Relaxed structures from a DFT study of gaseous IrCp(NMe3); name: (cyclopentadienyl)(trimethylamine)iridium

They can include metastable forms and fragments. An ion may have rearranged or come apart. Learned potentials proposed many of the starting structures.

The neutral form of IrCp(NMe3) (8 C, 14 H, 1 Ir and 1 N atoms, triplet), relaxed in ωB97X-D3(BJ):
24
pbc="F F F"
Ir -0.928 0 0.097
C -1.886 -0.573 2.011
C -0.651 0.047 2.378
C -0.674 1.398 1.906
C -1.923 1.619 1.246
C -2.681 0.397 1.304
H -2.191 -1.588 2.261
H 0.158 -0.424 2.936
H 0.116 2.137 2.04
H -2.259 2.559 0.812
H -3.704 0.259 0.958
C 0.804 0.489 -2.291
N 0.834 -0.356 -1.079
C 0.883 -1.777 -1.483
C 2.042 -0.035 -0.295
H -0.1 0.261 -2.871
H 1.7 0.302 -2.915
H 0.774 1.545 -1.994
H 1.778 -1.972 -2.104
H 0.911 -2.407 -0.585
H -0.021 -2.023 -2.056
H 2.002 1.019 0.008
H 2.059 -0.659 0.607
H 2.955 -0.217 -0.893

The cation of IrCp(NMe3) (8 C, 14 H, 1 Ir and 1 N atoms, charge +1, doublet), relaxed in ωB97X-D3(BJ):
24
pbc="F F F"
Ir -0.632 -0.259 0.269
C -2.161 -0.675 1.773
C -0.929 -0.432 2.486
C -0.486 0.872 2.16
C -1.449 1.449 1.239
C -2.524 0.511 1.074
H -2.747 -1.592 1.815
H -0.415 -1.146 3.13
H 0.42 1.357 2.524
H -1.415 2.461 0.835
H -3.418 0.655 0.468
C 0.584 0.487 -2.404
N 0.933 -0.098 -1.088
C 0.793 -1.558 -1.042
C 2.237 0.404 -0.603
H -0.397 0.113 -2.727
H 1.35 0.222 -3.152
H 0.531 1.578 -2.299
H 0.608 -2.003 -2.029
H 1.633 -2.049 -0.538
H -0.175 -1.906 -0.449
H 2.167 1.493 -0.491
H 2.461 -0.043 0.373
H 3.034 0.16 -1.324

The anion of IrCp(NMe3) (8 C, 14 H, 1 Ir and 1 N atoms, charge -1, doublet), relaxed in ωB97X-D3(BJ):
24
pbc="F F F"
Ir -0.785 -0.201 0.049
C -2.05 -0.443 1.799
C -1.081 -0.099 2.813
C -0.86 1.294 2.754
C -1.647 1.847 1.721
C -2.405 0.779 1.114
H -2.61 -1.381 1.768
H -0.617 -0.8 3.511
H -0.132 1.845 3.36
H -1.694 2.901 1.435
H -3.281 0.924 0.476
C 0.61 0.145 -2.588
N 0.894 -0.455 -1.277
C 1.193 -1.883 -1.459
C 2.06 0.213 -0.678
H -0.28 -0.336 -3.014
H 1.478 0.018 -3.275
H 0.391 1.212 -2.454
H 2.064 -2.018 -2.142
H 1.411 -2.332 -0.482
H 0.308 -2.382 -1.875
H 1.822 1.274 -0.531
H 2.255 -0.23 0.307
H 2.956 0.108 -1.33

The neutral form of Ir(NMe3) (3 C, 9 H, 1 Ir and 1 N atoms, doublet), relaxed in ωB97X-D3(BJ):
14
pbc="F F F"
Ir -2.147 -0.754 0.729
C 0.463 0.36 1.271
N -0.33 -0.114 0.113
C 0.398 -1.224 -0.546
C -0.485 0.998 -0.853
H 0.572 -0.461 1.991
H 1.46 0.698 0.933
H -0.067 1.187 1.757
H 0.519 -2.049 0.168
H -0.188 -1.579 -1.402
H 1.389 -0.874 -0.887
H -1.081 0.65 -1.706
H -1.012 1.827 -0.367
H 0.509 1.336 -1.202

The cation of Ir(NMe3) (3 C, 9 H, 1 Ir and 1 N atoms, charge +1, singlet), relaxed in ωB97X-D3(BJ):
14
pbc="F F F"
Ir 0.381 1.231 2.168
C -0.449 -0.202 -1.817
N 0.193 -0.178 -0.49
C -0.587 0.528 0.58
C 1.295 -0.773 -0.272
H -1.462 -0.612 -1.702
H 0.135 -0.821 -2.509
H -0.515 0.829 -2.191
H -1.085 1.369 0.06
H -1.376 -0.19 0.861
H -0.902 1.005 2.973
H 1.723 -0.743 0.733
H 0.857 -0.133 2.687
H 1.793 -1.312 -1.083

The anion of Ir(NMe3) (3 C, 9 H, 1 Ir and 1 N atoms, charge -1, triplet), relaxed in ωB97X-D3(BJ):
14
pbc="F F F"
Ir 1.99 -2.134 -1.961
C -1.31 -0.261 -0.473
N -0.444 0.473 0.446
C 0.278 -0.462 1.304
C 0.502 1.291 -0.307
H -0.74 -0.944 -1.136
H -2.039 -0.856 0.104
H -1.872 0.453 -1.1
H 0.924 -1.155 0.725
H 0.911 0.1 2.012
H -0.443 -1.059 1.889
H 1.135 1.862 0.393
H -0.051 2.012 -0.933
H 1.158 0.682 -0.963
